Relaxed surfaces of CuPtPd (P2/m)

Miller indices refer to the conventional cell with roughly a = 5.4 Å, b = 2.7 Å, c = 11.8 Å, beta = 103.3°. A slab's termination, or an adsorbate's site, needn't be the most stable one. Unless it was free, the lattice is the bulk crystal's, which may come from another functional.

A (10-2) slab (12 Cu, 12 Pd and 12 Pt atoms), relaxed in r2SCAN with the first 12 atoms held:
36
Lattice="2.7218 0 0 0 13.973 0 0 0 25.377" pbc="T T F"
Pt 1.361 0.888 11.58
Pd 0 3.248 11.575
Pt 1.361 5.644 11.569
Cu 0 7.874 11.58
Pt 1.361 10.104 11.592
Pd 0 12.5 11.586
Pd 0 1.731 13.797
Cu 1.361 4.059 13.808
Pt 0 6.35 13.795
Cu 1.361 8.64 13.781
Pd 0 10.969 13.792
Cu 1.361 13.336 13.795
Pd 0 6.31 7.133
Pd 0 1.578 7.152
Pt 1.361 3.924 7.176
Pt 1.361 8.678 7.176
Cu 0 10.934 7.205
Pt 1.361 13.138 7.186
Pd 0 0.067 9.382
Cu 1.361 2.417 9.355
Pd 0 4.791 9.384
Cu 1.361 7.1 9.366
Pt 0 9.398 9.39
Cu 1.361 11.701 9.357
Pd 0 0.186 16.009
Pt 1.361 2.594 15.978
Cu 0 4.821 15.982
Pt 1.361 7.061 16.021
Pd 0 9.443 16.012
Pt 1.361 11.816 16.004
Cu 1.361 5.544 18.139
Cu 1.361 10.255 18.137
Cu 1.361 1.012 18.162
Pt 0 3.319 18.208
Pd 0 7.884 18.265
Pd 0 12.616 18.271

A (101) slab (12 Cu, 12 Pd and 12 Pt atoms), relaxed in r2SCAN with the first 12 atoms held:
36
Lattice="2.7218 0 0 0 14.1348 0 0 0 25.3533" pbc="T T F"
Cu 0 0 11.55
Cu 1.361 7.067 11.55
Pd 0 9.429 11.518
Cu 1.361 11.805 11.519
Cu 1.361 2.33 11.581
Pd 0 4.706 11.581
Pt 1.361 13.363 13.642
Pt 0 1.561 13.739
Pt 1.361 8.628 13.739
Pd 0 11 13.703
Pt 1.361 3.894 13.835
Pd 0 6.257 13.774
Pd 0 1.576 7.146
Pd 0 6.295 7.096
Cu 1.361 3.93 7.247
Cu 1.361 8.671 7.199
Cu 0 11.047 7.203
Cu 1.361 13.361 7.258
Pd 0 7.872 9.329
Pt 1.361 10.24 9.264
Pt 1.361 0.782 9.45
Pd 0 3.129 9.396
Pt 1.361 5.513 9.357
Pt 0 12.58 9.376
Cu 1.361 0.786 15.914
Cu 0 3.103 15.922
Cu 1.361 5.442 15.944
Pd 0 7.849 15.937
Cu 1.361 10.193 15.944
Pd 0 12.566 15.885
Pt 1.361 2.343 18.014
Pt 0 4.661 18.066
Pt 1.361 6.986 18.144
Pt 1.361 11.729 18.093
Pd 0 14.132 18.1
Pd 0 9.381 18.166

A (013) slab (20 Cu, 20 Pd and 20 Pt atoms), relaxed in r2SCAN:
60
Lattice="5.3769 0 0 2.5474 14.1111 0 0 0 23.2458" pbc="T T F"
Pd 2.717 0.043 7.186
Pd 0.038 0.059 7.18
Pt 4.079 2.43 7.249
Pt 2.687 4.715 7.22
Cu 5.332 4.711 7.228
Pt 1.276 6.993 7.188
Cu 3.984 6.998 7.23
Pd 2.606 9.405 7.152
Pd 5.306 9.395 7.153
Pt 3.932 11.761 7.196
Cu 1.336 2.405 7.279
Cu 6.63 11.754 7.253
Cu 1.376 0.819 9.406
Pt 2.673 3.139 9.436
Cu 5.355 3.143 9.424
Pt 1.229 5.436 9.397
Cu 3.978 5.461 9.412
Pd 2.614 7.836 9.41
Pd 5.309 7.825 9.405
Pt 3.961 10.199 9.406
Cu 6.648 10.195 9.378
Pd 2.612 12.589 9.424
Pd 5.299 12.58 9.416
Pt 4.125 0.849 9.455
Pt 2.688 1.575 11.623
Cu 5.377 1.575 11.623
Pt 1.251 3.865 11.591
Cu 3.996 3.896 11.612
Pd 2.611 6.264 11.629
Pd 5.303 6.254 11.625
Pt 3.962 8.631 11.623
Cu 6.651 8.631 11.623
Pd 2.621 11.007 11.62
Pd 5.314 10.997 11.616
Cu 3.929 13.365 11.634
Pt 6.673 13.397 11.654
Cu 0.022 0.007 13.822
Pt 2.704 0.011 13.81
Pt 1.252 2.301 13.791
Cu 4.001 2.33 13.84
Pd 2.625 4.681 13.83
Pd 5.312 4.672 13.822
Pt 3.963 7.062 13.84
Pd 2.616 9.436 13.841
Pd 5.31 9.425 13.836
Cu 3.947 11.8 13.834
Pt 6.695 11.825 13.849
Cu 1.276 7.066 13.868
Pt 1.298 0.72 15.997
Cu 4.041 0.745 15.967
Cu 1.294 5.507 15.993
Pt 3.993 5.5 16.049
Cu 3.94 10.263 16.016
Cu 2.592 12.55 16.018
Pt 5.237 12.546 16.026
Pd 2.659 3.107 16.06
Pd 5.339 3.091 16.066
Pd 2.619 7.866 16.092
Pd 5.318 7.856 16.093
Pt 6.648 10.268 16.058

A (10-2) slab (8 Cu, 8 Pd and 8 Pt atoms), relaxed in RPBE with the first 12 atoms held:
24
Lattice="2.7652 0 0 0 14.2451 0 0 0 21.0619" pbc="T T F"
Pt 0 1.546 5.918
Cu 1.383 3.895 5.946
Pd 0 6.311 5.878
Pd 0 11.138 5.889
Cu 1.383 8.717 5.983
Cu 1.383 13.518 5.982
Cu 0 0 8.164
Pt 1.383 2.284 8.166
Pd 0 4.721 8.166
Pt 1.383 7.123 8.164
Pd 0 9.525 8.163
Pt 1.383 11.961 8.163
Cu 1.383 0.782 10.409
Pd 0 3.136 10.388
Cu 1.383 5.557 10.431
Pd 0 7.944 10.402
Cu 1.383 10.335 10.438
Pt 0 12.678 10.385
Pt 1.383 3.997 12.631
Pt 1.383 8.839 12.632
Cu 0 11.1 12.631
Pt 1.383 13.406 12.627
Pd 0 1.573 12.686
Pd 0 6.387 12.681

A (10-2) slab with O added as an adsorbate (16 Cu, 1 O, 16 Pd and 16 Pt atoms), relaxed in RPBE with the first 24 atoms held:
49
Lattice="5.5304 0 0 0 14.2451 0 0 0 21.0619" pbc="T T F"
Pd 0 1.59 5.872
Pd 2.765 1.59 5.872
Pt 1.383 4.017 5.918
Pt 4.148 4.017 5.918
Pd 0 6.403 5.881
Pd 2.765 6.403 5.881
Pt 1.383 8.859 5.91
Pt 4.148 8.859 5.91
Cu 0 11.116 5.914
Cu 2.765 11.116 5.914
Pt 1.383 13.428 5.914
Pt 4.148 13.428 5.914
Cu 1.383 5.561 8.145
Cu 4.148 5.561 8.145
Pd 0 7.973 8.137
Pd 2.765 7.973 8.137
Cu 1.383 10.347 8.123
Cu 4.148 10.347 8.123
Pt 0 12.684 8.145
Pt 2.765 12.684 8.145
Cu 1.383 0.776 8.166
Cu 4.148 0.776 8.166
Pd 0 3.15 8.152
Pd 2.765 3.15 8.152
Pt 1.383 2.311 10.348
Cu 0.008 0.024 10.367
Cu 2.758 0.024 10.367
Pt 4.148 2.295 10.421
Pd 2.77 4.742 10.392
Pd 5.526 4.742 10.392
Pt 1.383 7.127 10.382
Pt 4.148 7.129 10.381
Pd 0.001 9.542 10.382
Pd 2.764 9.542 10.382
Pt 1.383 11.983 10.418
Pt 4.148 11.961 10.384
Cu 4.148 13.482 12.502
Cu 4.148 3.929 12.602
Cu 1.383 3.956 12.565
Cu 1.383 8.704 12.569
Cu 4.148 8.703 12.57
Cu 1.383 13.401 12.63
Pt 2.808 1.576 12.666
Pt 5.488 1.576 12.666
Pd 2.767 6.329 12.682
Pd 5.529 6.329 12.682
Pd 2.772 11.079 12.673
Pd 5.524 11.079 12.673
O 1.383 0.706 13.835

A (10-2) slab with O added as an adsorbate (16 Cu, 1 O, 16 Pd and 16 Pt atoms), relaxed in RPBE with the first 24 atoms held:
49
Lattice="5.5304 0 0 0 14.2451 0 0 0 21.0619" pbc="T T F"
Pd 0 1.59 5.872
Pd 2.765 1.59 5.872
Pt 1.383 4.017 5.918
Pt 4.148 4.017 5.918
Pd 0 6.403 5.881
Pd 2.765 6.403 5.881
Pt 1.383 8.859 5.91
Pt 4.148 8.859 5.91
Cu 0 11.116 5.914
Cu 2.765 11.116 5.914
Pt 1.383 13.428 5.914
Pt 4.148 13.428 5.914
Cu 1.383 5.561 8.145
Cu 4.148 5.561 8.145
Pd 0 7.973 8.137
Pd 2.765 7.973 8.137
Cu 1.383 10.347 8.123
Cu 4.148 10.347 8.123
Pt 0 12.684 8.145
Pt 2.765 12.684 8.145
Cu 1.383 0.776 8.166
Cu 4.148 0.776 8.166
Pd 0 3.15 8.152
Pd 2.765 3.15 8.152
Cu 0.005 0.005 10.361
Cu 2.76 0.005 10.361
Pt 1.383 2.314 10.389
Pt 4.148 2.289 10.359
Pd 0.002 4.742 10.4
Pd 2.764 4.742 10.4
Pt 1.383 7.137 10.359
Pt 4.148 7.135 10.439
Pd 2.77 9.541 10.391
Pd 5.526 9.541 10.391
Pt 1.383 11.958 10.387
Pt 4.148 11.963 10.388
Cu 1.383 8.76 12.545
Pt 2.77 1.485 12.603
Pt 5.526 1.485 12.603
Cu 4.148 3.83 12.56
Cu 4.148 8.745 12.583
Cu 1.383 13.484 12.574
Cu 4.148 13.481 12.576
Pd 2.788 6.341 12.706
Pd 5.507 6.341 12.706
Pd -0.001 11.135 12.672
Pd 2.766 11.135 12.672
Cu 1.383 3.773 12.775
O 1.383 5.381 13.801

A (10-2) slab with O added as an adsorbate (16 Cu, 1 O, 16 Pd and 16 Pt atoms), relaxed in RPBE with the first 24 atoms held:
49
Lattice="5.5304 0 0 0 14.2451 0 0 0 21.0619" pbc="T T F"
Pd 0 1.59 5.872
Pd 2.765 1.59 5.872
Pt 1.383 4.017 5.918
Pt 4.148 4.017 5.918
Pd 0 6.403 5.881
Pd 2.765 6.403 5.881
Pt 1.383 8.859 5.91
Pt 4.148 8.859 5.91
Cu 0 11.116 5.914
Cu 2.765 11.116 5.914
Pt 1.383 13.428 5.914
Pt 4.148 13.428 5.914
Cu 1.383 5.561 8.145
Cu 4.148 5.561 8.145
Pd 0 7.973 8.137
Pd 2.765 7.973 8.137
Cu 1.383 10.347 8.123
Cu 4.148 10.347 8.123
Pt 0 12.684 8.145
Pt 2.765 12.684 8.145
Cu 1.383 0.776 8.166
Cu 4.148 0.776 8.166
Pd 0 3.15 8.152
Pd 2.765 3.15 8.152
Cu 0 0.016 10.359
Cu 2.765 0.018 10.361
Pt 1.382 2.3 10.36
Pt 4.148 2.3 10.36
Pd 0 4.747 10.412
Pd 2.765 4.734 10.39
Pt 1.386 7.13 10.377
Pt 4.144 7.13 10.377
Pd 0 9.545 10.394
Pt 1.387 11.971 10.38
Pt 4.144 11.971 10.38
Pd 2.765 9.517 10.475
Pt 0 1.576 12.615
Pt 2.765 1.574 12.615
Cu 1.379 3.89 12.604
Cu 4.151 3.89 12.604
Cu 1.381 13.569 12.554
Cu 4.149 13.569 12.554
Pd 0 6.28 12.678
Pd 2.765 6.275 12.658
Cu 1.413 8.807 12.663
Cu 4.117 8.807 12.663
Pd 2.765 11.239 12.674
Pd 0 11.25 12.656
O 0 8.053 13.697

A (10-2) slab with OH added as an adsorbate (16 Cu, 1 H, 1 O, 16 Pd and 16 Pt atoms), relaxed in RPBE with the first 24 atoms held:
50
Lattice="5.5304 0 0 0 14.2451 0 0 0 21.0619" pbc="T T F"
Pd 0 1.59 5.872
Pd 2.765 1.59 5.872
Pt 1.383 4.017 5.918
Pt 4.148 4.017 5.918
Pd 0 6.403 5.881
Pd 2.765 6.403 5.881
Pt 1.383 8.859 5.91
Pt 4.148 8.859 5.91
Cu 0 11.116 5.914
Cu 2.765 11.116 5.914
Pt 1.383 13.428 5.914
Pt 4.148 13.428 5.914
Cu 1.383 5.561 8.145
Cu 4.148 5.561 8.145
Pd 0 7.973 8.137
Pd 2.765 7.973 8.137
Cu 1.383 10.347 8.123
Cu 4.148 10.347 8.123
Pt 0 12.684 8.145
Pt 2.765 12.684 8.145
Cu 1.383 0.776 8.166
Cu 4.148 0.776 8.166
Pd 0 3.15 8.152
Pd 2.765 3.15 8.152
Cu 0 0.007 10.359
Cu 2.765 0.006 10.359
Pt 1.383 2.288 10.358
Pt 4.147 2.288 10.358
Pd 0 4.731 10.405
Pd 2.765 4.732 10.382
Pt 1.378 7.128 10.395
Pt 4.153 7.128 10.396
Pd 0 9.533 10.408
Pd 2.765 9.52 10.449
Pt 1.385 11.963 10.374
Pt 4.146 11.963 10.374
Pt 2.765 1.544 12.612
Pt 0 1.552 12.613
Cu 1.397 3.852 12.607
Cu 4.134 3.852 12.607
Pd 2.765 6.255 12.647
Cu 1.469 8.805 12.636
Cu 4.061 8.805 12.637
Pd 0 11.237 12.649
Cu 1.38 13.55 12.559
Cu 4.151 13.55 12.559
Pd 0 6.155 12.687
Pd 2.765 11.242 12.67
O 0 8.16 13.858
H 0 8.259 14.825

A (10-2) slab with OH added as an adsorbate (16 Cu, 1 H, 1 O, 16 Pd and 16 Pt atoms), relaxed in RPBE with the first 24 atoms held:
50
Lattice="5.5304 0 0 0 14.2451 0 0 0 21.0619" pbc="T T F"
Pd 0 1.59 5.872
Pd 2.765 1.59 5.872
Pt 1.383 4.017 5.918
Pt 4.148 4.017 5.918
Pd 0 6.403 5.881
Pd 2.765 6.403 5.881
Pt 1.383 8.859 5.91
Pt 4.148 8.859 5.91
Cu 0 11.116 5.914
Cu 2.765 11.116 5.914
Pt 1.383 13.428 5.914
Pt 4.148 13.428 5.914
Cu 1.383 5.561 8.145
Cu 4.148 5.561 8.145
Pd 0 7.973 8.137
Pd 2.765 7.973 8.137
Cu 1.383 10.347 8.123
Cu 4.148 10.347 8.123
Pt 0 12.684 8.145
Pt 2.765 12.684 8.145
Cu 1.383 0.776 8.166
Cu 4.148 0.776 8.166
Pd 0 3.15 8.152
Pd 2.765 3.15 8.152
Cu 0 0.021 10.356
Cu 2.765 0.017 10.358
Pt 1.383 2.295 10.361
Pt 4.147 2.295 10.361
Pd 0 4.734 10.379
Pd 2.765 4.736 10.385
Pt 1.379 7.133 10.404
Pt 4.151 7.133 10.404
Pd 0 9.547 10.397
Pd 2.765 9.534 10.434
Pt 1.379 11.98 10.378
Pt 4.152 11.98 10.378
Pt 2.765 1.549 12.615
Pt 0 1.56 12.617
Cu 1.391 3.863 12.614
Cu 4.14 3.863 12.614
Cu 1.455 8.669 12.628
Cu 4.075 8.669 12.628
Pd 2.765 11.241 12.644
Cu 1.376 13.557 12.554
Cu 4.155 13.557 12.554
Pd 0 6.179 12.677
Pd 2.765 6.236 12.675
Pd 0 11.235 12.665
O 0 9.145 13.928
H 0 8.935 14.876

A (10-2) slab with OH added as an adsorbate (16 Cu, 1 H, 1 O, 16 Pd and 16 Pt atoms), relaxed in RPBE with the first 24 atoms held:
50
Lattice="5.5304 0 0 0 14.2451 0 0 0 21.0619" pbc="T T F"
Pd 0 1.59 5.872
Pd 2.765 1.59 5.872
Pt 1.383 4.017 5.918
Pt 4.148 4.017 5.918
Pd 0 6.403 5.881
Pd 2.765 6.403 5.881
Pt 1.383 8.859 5.91
Pt 4.148 8.859 5.91
Cu 0 11.116 5.914
Cu 2.765 11.116 5.914
Pt 1.383 13.428 5.914
Pt 4.148 13.428 5.914
Cu 1.383 5.561 8.145
Cu 4.148 5.561 8.145
Pd 0 7.973 8.137
Pd 2.765 7.973 8.137
Cu 1.383 10.347 8.123
Cu 4.148 10.347 8.123
Pt 0 12.684 8.145
Pt 2.765 12.684 8.145
Cu 1.383 0.776 8.166
Cu 4.148 0.776 8.166
Pd 0 3.15 8.152
Pd 2.765 3.15 8.152
Cu 2.766 0.025 10.357
Cu 5.53 0.026 10.357
Pt 1.382 2.303 10.362
Pt 4.148 2.302 10.362
Pd 0.001 4.742 10.389
Pd 2.763 4.742 10.389
Pt 1.382 7.145 10.42
Pt 4.147 7.126 10.379
Pd 0.003 9.555 10.392
Pd 2.761 9.556 10.393
Pt 1.383 11.982 10.364
Pt 4.148 11.992 10.442
Cu 4.146 8.669 12.501
Cu 1.382 13.575 12.531
Pt 0 1.576 12.618
Pt 2.765 1.576 12.618
Cu 1.382 3.89 12.616
Cu 4.147 3.886 12.617
Cu 1.379 8.57 12.641
Cu 4.148 13.581 12.565
Pd 2.773 6.247 12.691
Pd 5.52 6.247 12.691
Pd 2.795 11.227 12.665
Pd 5.5 11.223 12.665
O 1.382 10.045 13.968
H 1.366 10.005 14.937
